Relaxed structures: amorphous As35Te53S12

A learned potential made each cell by melting and quenching, and DFT then relaxed it at 0 K.

A cell of the glass, with its volume free (As34S12Te52), relaxed in r2SCAN+rVV10:
98
Lattice="14.7132 0 0 0 14.7132 0 0 0 14.7132" pbc="T T T"
As 8.897 0.71 0.129
Te 11.736 13.19 0.118
Te 2.863 0.029 0.182
Te 3.218 7.829 0.226
Te 12.491 1.273 0.344
As 4.535 5.472 0.336
S 13.6 4.415 0.522
Te 8.626 9.493 0.746
Te 2.649 3.749 0.961
As 0.077 10.284 1.393
As 5.216 14.524 1.402
As 2.374 12.498 1.496
S 0.104 12.565 1.604
Te 0.978 7.108 1.674
As 7.856 11.838 1.654
Te 12.314 9.525 1.854
As 5.464 11.201 1.916
As 6.694 3.185 1.993
As 5.247 8.818 2.648
Te 5.853 5.61 2.656
Te 13.888 1.325 2.776
Te 4.823 1.754 3.141
S 8.51 2.751 3.261
Te 11.805 4.972 3.448
As 11.651 2.286 3.652
As 8.683 7.452 3.834
Te 3.066 13.457 3.922
Te 10.37 13.886 3.941
Te 3.04 9.435 3.959
As 8.607 11.932 4.082
As 5.191 11.891 4.32
S 6.907 13.397 4.465
As 2.584 6.879 4.573
Te 12.395 12.221 4.735
Te 6.783 8.981 4.801
Te 2.164 3.863 4.902
As 8.15 1.672 5.241
S 8.154 5.697 5.168
Te 0.115 7.48 5.395
As 10.235 5.015 5.549
Te 10.532 8.625 5.452
Te 1.013 1.465 5.81
S 0.25 10.835 5.786
As 5.95 2.672 5.995
Te 12.155 2.02 6.245
S 3.678 6.706 6.568
As 0.346 12.967 6.598
As 9.764 2.923 6.797
Te 5.003 0.325 6.872
As 11.099 6.722 7.147
As 1.69 9.832 7.227
As 2.578 4.888 7.307
Te 11.381 11.22 7.333
Te 0.232 6.144 7.82
Te 2.52 12.24 7.981
Te 2.819 1.407 8.129
Te 7.046 8.367 8.242
As 13.124 12.969 8.232
S 7.75 11.731 8.262
Te 6.606 3.784 8.355
S 8.401 0.252 8.585
Te 9.214 6.244 8.924
Te 13.48 0.956 9.229
Te 0.206 9.116 9.363
Te 4.979 6.879 9.756
As 9.811 1.458 9.911
Te 11.335 4.509 9.9
As 8.01 10.204 9.914
As 7.934 13.227 9.927
Te 5.292 2.051 10.064
Te 10.625 10.141 10.093
Te 14.36 3.355 10.338
Te 13.948 11.658 10.418
Te 5.313 13.139 10.637
As 11.978 6.916 10.846
Te 3.674 9.154 11.097
As 1.353 13.172 11.149
Te 2.963 5.158 11.345
Te 11.292 14.577 11.426
S 8.291 2.036 11.523
Te 6.801 5.756 11.688
Te 1.444 2.265 12.21
As 4.997 3.83 12.153
S 10.223 7.309 12.263
S 13.552 6.404 12.402
Te 5.793 9.374 12.881
Te 2.187 11.335 12.898
Te 14.709 14.664 12.892
Te 5.919 12.25 13.132
As 9.79 2.367 13.216
As 12.413 4.647 13.264
As 9.611 13.561 13.36
Te 14.66 9.804 13.469
Te 6.38 0.836 13.994
Te 8.585 4.512 14.241
As 10.63 6.208 14.187
Te 11.018 10.199 14.189
As 0.848 5.315 14.489

A cell of the glass, with its volume free (As36S12Te54), relaxed in r2SCAN+rVV10:
102
Lattice="14.788 0 0 0 14.788 0 0 0 14.788" pbc="T T T"
As 5.588 13.142 0.152
S 8.755 5.014 0.27
Te 1.658 5.739 0.656
Te 9.589 0.408 0.775
Te 4.468 10.845 0.9
Te 3.693 2.605 1.08
As 8.478 12.744 1.634
As 0.363 0.789 1.76
As 10.322 4.375 1.769
As 6.041 1.639 1.986
Te 13.899 9.395 1.986
Te 14.489 3.336 2.081
As 10.064 9.68 2.068
Te 1.642 12.478 2.254
Te 7.42 9.758 2.429
As 5.369 14.058 2.436
S 10.423 11.919 2.516
As 4.969 6.448 2.654
Te 12.859 14.591 2.653
Te 13.732 6.811 2.917
S 6.272 4.711 3.028
As 2.784 5.278 2.985
Te 9.361 2.19 3.125
Te 9.483 6.288 3.359
S 7.387 13.515 3.447
As 0.672 10.587 3.791
As 12.267 1.777 4.258
Te 1.777 1.918 4.45
Te 2.057 7.358 4.517
As 11.679 6.94 4.657
As 5.138 3.859 4.925
S 5.797 1.833 5.049
S 13.895 11.802 4.996
Te 8.23 9.44 5.089
Te 4.761 7.599 5.209
As 12.311 10.212 5.233
Te 2.958 13.726 5.153
As 8.997 11.958 5.441
S 12.267 4.978 5.646
Te 4.233 11.235 5.578
As 8.878 3.642 5.845
Te 11.183 14.662 5.795
Te 14.427 0.953 5.909
Te 6.892 5.286 6.421
Te 1.319 4.428 6.665
As 2.208 9.94 6.672
Te 13.67 8.512 6.837
As 8.276 1.529 7.144
Te 10.922 11.338 7.127
As 10.694 4.656 7.251
As 0.988 12.111 7.307
Te 7.419 12.991 7.263
As 9.878 7.032 7.388
Te 3.685 0.286 7.548
As 14.267 2.954 7.771
As 4.899 7.963 8.248
As 6.75 10.626 8.234
Te 10.594 0.968 8.321
S 3.04 9.139 8.67
Te 0.638 6.113 8.809
As 13.856 11.474 8.833
Te 11.899 7.902 8.871
Te 6.8 2.566 9.046
S 8.553 9.899 9.28
Te 2.389 13.288 9.262
As 2.919 3.324 9.537
Te 8.292 6.705 9.473
As 0.826 1.962 9.648
As 8.709 4.117 10.052
Te 14.176 13.77 10.063
Te 4.707 6.362 10.299
Te 0.12 9.601 10.39
Te 5.293 11.504 10.412
Te 10.328 11.816 10.61
As 2.243 5.379 10.741
Te 6.985 13.977 10.881
S 14.213 3.017 11.102
Te 9.432 0.923 11.325
Te 3.363 1.626 11.59
As 7.23 10.214 11.722
Te 11.622 14 11.895
S 7.619 4.349 12.029
Te 11.247 4.836 11.972
As 13.135 9.74 12.335
As 8.409 12.322 12.359
Te 2.356 8.715 12.485
Te 2.667 12.325 12.623
Te 9.796 8.204 12.7
As 0.368 2.859 13.178
Te 13.931 7.366 13.176
Te 4.724 3.285 13.366
As 9.268 3.518 13.389
S 14.137 11.173 13.747
Te 14.786 0.353 13.869
As 11.501 6.593 13.901
Te 6.34 9.432 14.132
Te 7.118 1.363 14.326
Te 10.481 10.32 14.332
As 1.55 10.614 14.259
Te 3.225 14.346 14.413
Te 12.963 3.711 14.503
Te 3.761 7.311 14.464

A cell of the glass, with its volume free (As34S12Te52), relaxed in r2SCAN+rVV10:
98
Lattice="14.6138 0 0 0 14.6138 0 0 0 14.6138" pbc="T T T"
Te 4.474 1.682 0.232
Te 7.061 13.37 0.18
Te 9.345 11.172 0.315
Te 10.597 3.809 0.63
Te 10.283 6.695 0.694
Te 3.532 8.395 0.729
Te 6.582 8.058 0.771
Te 11.888 9.997 0.793
Te 0.455 0.047 0.943
Te 0.724 9.209 1.23
As 4.7 4.028 1.442
Te 3.536 12.483 1.526
As 8.925 0.133 1.667
Te 12.475 13.832 1.821
S 6.904 4.247 1.956
S 1.455 5.079 2.419
As 1.14 12.767 2.57
As 14.258 6.476 2.665
Te 6.531 10.031 2.721
As 3.879 10.136 2.681
S 9.882 13.086 2.721
Te 11.333 8.279 2.917
Te 6.769 0.929 3.446
Te 12.514 4.58 3.597
Te 3.805 2.861 3.681
S 10.636 1.916 3.768
As 4.525 6.659 3.82
As 0.775 9.539 3.814
S 8.106 6.582 4.029
As 6.436 4.991 4.076
Te 14.409 1.977 4.216
Te 13.021 10.76 4.246
As 12.264 0.474 4.332
As 2.59 5.092 4.36
S 0.338 7.442 4.595
As 5.365 13.582 4.564
Te 1.087 14.19 4.887
Te 8.652 1.855 5.331
Te 7.236 12.097 5.573
As 11.153 4.967 5.85
As 7.615 7.907 5.795
S 11.82 7.097 6.12
Te 5.114 7.101 6.346
S 3.53 12.168 6.4
As 14.411 11.28 6.468
Te 4.395 0.269 6.677
Te 10.195 10.152 6.706
Te 6.063 2.663 6.98
As 2.014 8.664 7.332
As 5.182 11.044 7.33
As 12.746 3.853 7.451
As 3.477 4.577 7.454
As 8.521 6.43 7.606
As 14.22 9.067 7.564
Te 12.515 12.333 7.896
As 7.177 13.946 7.875
As 10.656 7.718 7.974
Te 14.215 0.04 8.141
Te 10.83 2.087 8.088
Te 1.46 6.239 8.164
Te 1.806 2.567 8.261
S 9.257 13.23 8.648
As 8.695 11.055 8.706
Te 3.012 10.254 9.243
Te 7.304 1.739 9.317
S 4.637 4.727 9.392
As 5.906 12.412 9.392
Te 12.106 5.319 9.528
Te 7.405 7.7 9.633
As 9.805 3.863 9.733
As 13.515 9.838 9.8
Te 3.873 13.987 9.809
Te 13.283 1.271 10.434
As 3.336 6.245 10.502
As 0.451 11.601 10.7
As 2.696 2.666 10.751
Te 10.022 10.307 10.907
As 7.139 5.43 11.002
As 1.448 4.75 11.209
Te 0.146 7.989 11.35
Te 11.083 12.87 11.325
S 10.221 2.594 11.568
As 3.443 9.237 11.69
Te 0.937 1.138 12.012
Te 5.61 1.92 12.367
S 8.958 5.748 12.381
Te 3.092 13.127 12.441
As 1.28 10.122 12.519
Te 7.903 0.224 12.63
Te 5.18 6.079 12.62
Te 5.028 11.137 12.608
Te 13.315 12.138 12.721
As 8.883 3.604 13.16
Te 8.038 9.412 13.18
Te 12.557 7.036 13.591
Te 1.815 5.087 13.754
Te 13.736 4.503 14.165
Te 11.129 0.626 14.447

A cell of the glass, with its volume free (As36S12Te54), relaxed in r2SCAN+rVV10:
102
Lattice="14.8954 0 0 0 14.8954 0 0 0 14.8954" pbc="T T T"
Te 13.909 1.96 0.215
Te 5.795 2.554 0.531
As 13.089 11.875 0.456
S 14.682 10.231 0.56
As 3.973 12.966 0.648
Te 8.593 14.169 0.741
Te 11.711 8.726 1.016
Te 9.805 6.709 1.101
Te 5.155 10.61 1.207
Te 9.139 11.518 1.216
Te 6.633 5.399 1.538
Te 1.151 6.151 1.625
Te 3.167 8.194 1.57
S 14.116 13.527 1.58
S 2.292 0.61 1.734
As 12.406 0.259 1.866
As 2.124 2.876 1.956
Te 7.717 7.849 2.643
S 1.904 11.681 2.766
Te 5.363 13.988 2.793
Te 10.739 2.609 3.086
As 1.749 9.516 3.398
Te 12.694 4.783 3.492
Te 12.13 9.705 3.546
As 6.092 11.576 3.49
Te 11.217 13.01 3.56
Te 4.182 2.698 3.677
Te 4.908 5.31 3.798
Te 8.955 14.494 3.81
As 2.484 12.813 4.615
Te 13.978 7.445 4.684
Te 9.344 6.287 4.837
S 0.091 2.004 4.877
S 3.275 9.412 5.089
As 11.697 1.65 5.328
As 4.359 11.354 5.334
Te 1.199 5.504 5.358
As 13.38 3.484 5.702
Te 14.003 13.444 5.89
S 6.01 7.734 5.952
Te 6.802 1.378 6.055
As 0.918 11.557 6.091
As 9.734 2.642 6.443
As 7.288 5.891 6.426
Te 9.646 11.086 6.531
As 0.531 0.637 6.626
Te 8.527 14.126 6.653
Te 12.376 10.638 6.923
Te 4.419 0.206 6.976
Te 10.622 5.014 7.065
Te 3.183 6.151 7.132
Te 12.926 7.921 7.317
As 4.204 2.779 7.545
As 6.588 8.978 7.757
Te 2.464 11.933 8.205
As 13.823 1.639 8.306
S 2.108 2.715 8.371
Te 8.254 7.096 8.589
As 12.002 14.833 8.646
Te 9.938 1.572 8.853
As 1.871 4.875 9.046
As 8.781 10.772 9.048
Te 6.659 12.362 9.121
As 4.574 8.802 9.316
Te 12.501 3.913 9.779
Te 5.517 2.933 9.869
Te 0.326 12.367 9.942
Te 12.7 9.044 10.401
Te 10.515 12.25 10.402
As 0 1.039 10.467
Te 3.861 14.237 10.485
Te 1.583 7.829 10.717
Te 3.867 4.973 10.814
As 5.46 10.65 10.792
As 5.863 7.34 10.884
As 14.014 6.866 11.068
Te 12.505 0.133 11.213
S 7.251 9.321 11.2
Te 14.743 3.477 11.46
Te 10.764 5.188 11.648
Te 7.752 14.809 11.739
As 1.72 13.544 11.865
Te 10.547 8.585 12.085
As 8.987 2.16 12.495
As 5.252 0.247 12.662
As 10.392 11.083 12.794
Te 2.637 11.374 13.087
S 13.696 12.278 13.144
Te 2.373 1.951 13.169
As 0.128 10.426 13.201
Te 7.129 3.846 13.269
Te 4.73 7.655 13.319
As 2.143 8.109 13.298
As 13.797 7.184 13.54
Te 8.007 10.466 13.772
As 1.04 5.943 13.896
S 5.545 13.257 13.895
Te 12.194 5.086 13.97
S 10.042 2.041 14.594
As 10.949 14.849 14.675
As 0.957 0.254 14.829
As 3.439 3.666 14.826

A cell of the glass, with its volume free (As34S12Te52), relaxed in r2SCAN+rVV10:
98
Lattice="14.6197 0 0 0 14.6197 0 0 0 14.6197" pbc="T T T"
Te 12.589 5.23 0.251
Te 0.392 3.938 0.462
S 8.326 11.727 0.494
Te 6.843 0.866 0.669
Te 1.019 10.724 0.787
As 9.357 8.487 0.855
Te 5.313 3.132 0.975
Te 10.722 14.514 0.957
As 9.202 2.078 1.16
S 9.732 6.335 1.522
As 6.621 10.538 1.495
Te 11.526 9.781 1.721
As 1.87 5.792 1.778
As 14.599 7.414 1.919
Te 3.612 12.672 2.14
As 8.87 13.036 2.25
Te 6.49 6.845 2.385
Te 13.817 12.955 2.488
Te 4.191 8.332 2.776
As 8.015 8.991 2.878
As 1.345 9.236 2.95
S 1.546 1.79 3.288
As 14.531 3.385 3.521
As 10.341 6.91 3.625
Te 5.972 12.138 3.61
Te 10.225 11.24 3.695
S 1.279 5.154 3.927
S 12.174 5.545 3.907
Te 12.113 0.155 3.97
As 10.876 3.698 4.188
Te 6.095 0.663 4.278
Te 5.059 3.377 4.388
As 14.149 10.042 4.439
Te 8.859 0.887 4.636
Te 0.723 12.368 4.756
Te 8.768 5.135 4.934
As 2.556 2.452 5.179
Te 4.397 6.811 5.684
S 2.934 0.353 5.866
Te 14.332 3.302 6.311
Te 0.157 8.309 6.304
As 8.209 8.558 6.295
Te 8.475 13.07 6.254
Te 10.792 8.898 6.554
Te 11.582 3.082 6.67
Te 12.761 14.147 6.759
Te 2.828 8.701 6.949
As 4.583 12.344 6.875
As 10.989 12.201 7.008
Te 5.677 3.405 7.205
As 11.199 6.099 7.23
As 7.748 10.6 7.641
As 7.733 6.623 7.849
Te 2.093 11.717 7.778
S 2.168 4.899 7.895
As 3.471 0.86 8.05
S 5.513 10.607 8.034
As 4.364 5.527 8.081
S 5.144 13.992 8.297
S 12.941 6.468 8.728
S 9.684 6.148 8.875
As 13.587 4.395 9.344
Te 1.683 13.966 9.35
As 8.74 0.34 9.634
Te 13.045 0.616 9.577
Te 11.189 12.082 9.644
As 10.65 9.473 9.768
Te 10.714 2.017 9.908
Te 7.327 2.593 9.962
As 1.33 5.015 9.988
Te 6.809 7.824 10.02
As 8.253 10.024 10.008
Te 14.341 9.376 10.425
As 2.031 8.204 10.787
Te 1.578 2.552 10.892
Te 3.482 10.445 11.269
Te 6.581 12.767 11.442
S 12.805 4.211 11.491
Te 5.067 4.943 11.48
Te 4.87 0.381 11.81
Te 0.467 11.616 11.956
As 8.654 14.309 12.049
As 12.863 6.237 12.443
Te 10.268 6.831 12.52
Te 10.664 9.548 12.456
As 7.402 1.788 12.606
Te 14.184 0.49 12.817
Te 3.52 3.13 12.974
As 3.091 13.401 12.989
Te 1.88 7.193 13.231
Te 12.777 12.712 13.214
Te 9.72 2.999 13.395
Te 6.304 8.871 13.397
As 3.863 9.907 13.836
Te 6.023 6.148 14.056
As 14.518 8.558 14.297
As 4.779 12.228 14.407
Te 1.745 0.353 14.615

A cell of the glass, with its volume free (As36S12Te54), relaxed in r2SCAN+rVV10:
102
Lattice="14.7759 0 0 0 14.7759 0 0 0 14.7759" pbc="T T T"
As 8.792 2.941 0.41
Te 9.537 7.304 0.676
Te 0.799 12.405 0.794
As 4.364 12.468 0.804
Te 12.541 10.499 1.037
As 12.014 3.476 1.194
As 5.014 3.672 1.217
As 8.779 11.26 1.315
As 9.206 13.741 1.352
S 10.46 1.777 1.464
Te 6.815 1.806 1.76
Te 0.575 7.777 1.828
As 11.739 7.109 2.112
Te 14.11 2.157 2.268
As 4.207 6.784 2.294
As 1.991 5.686 2.652
As 10.706 10.954 2.91
Te 3.008 1.093 2.995
Te 7.424 8.366 3.031
S 5.19 4.875 3.15
As 11.504 4.83 3.24
Te 4.872 13.625 3.171
Te 10.97 13.561 3.28
Te 8.905 4.604 3.532
Te 7.165 11.093 3.481
S 4.018 8.029 4.143
As 1.609 11.466 4.164
Te 0.106 13.645 4.17
As 9.694 8.037 4.343
As 1.906 7.083 4.735
Te 13.183 9.71 4.666
S 14.057 6.056 4.89
As 0.024 4.061 5.142
Te 12.623 2.356 5.17
As 8.868 1.597 5.272
Te 3.803 12.035 5.467
Te 2.78 1.674 5.644
As 9.425 6.006 5.702
Te 6.409 2.431 5.788
Te 9.51 9.911 6.238
Te 0.728 10.048 6.189
Te 8.157 13.974 6.211
S 2.987 5.769 6.32
As 0.989 14.535 6.41
As 5.673 0.024 6.517
Te 6.992 5.987 6.723
As 6.238 8.528 6.663
As 11.868 8.863 6.85
S 12.424 13.897 6.846
As 13.701 0.968 7.192
Te 10.215 2.738 7.302
S 0.232 3.726 7.472
S 6.311 11.621 7.584
As 1.727 5.23 8.165
Te 4.093 7.907 8.156
As 12.686 10.864 8.216
Te 2.599 11.78 8.303
As 10.653 14.313 8.259
Te 0.057 7.32 8.535
As 7.338 9.183 8.802
Te 10.274 11.724 8.788
As 12.808 5.727 8.854
Te 7.864 2.904 8.962
Te 5.29 0.127 9.216
Te 2.587 1.058 9.338
As 5.082 11.811 9.362
Te 7.636 6.691 9.769
Te 11.106 7.597 9.795
S 5.274 9.311 9.886
Te 14.197 13.505 9.877
Te 8.147 14.27 10.358
Te 4.859 3.959 10.548
Te 12.904 9.595 10.524
As 1.307 10.741 10.515
Te 11.798 14.56 10.761
Te 13.381 4.653 11.243
S 2.407 8.855 11.207
Te 9.131 3.567 11.346
As 3.074 2.322 11.583
Te 8.193 11.772 11.555
Te 1.204 5.336 11.834
S 2.34 12.211 11.875
As 0.84 14.001 12.098
As 0.646 7.89 12.342
Te 8.313 8.076 12.254
Te 4.569 5.867 12.498
As 5.848 11.727 12.752
Te 4.856 0.888 12.863
Te 8.413 1.394 12.987
Te 13.379 1.494 13.009
As 14.106 12.525 13.428
Te 10.732 5.668 13.501
Te 6.162 9.196 13.601
Te 10.821 11.113 13.686
As 10.524 13.721 13.963
Te 6.47 5.269 14.407
Te 2.092 8.602 14.44
Te 0.698 2.549 14.637
S 6.346 12.962 14.62
As 12.859 14.272 14.713
Te 2.741 14.48 14.722
Te 13.192 6.394 14.752
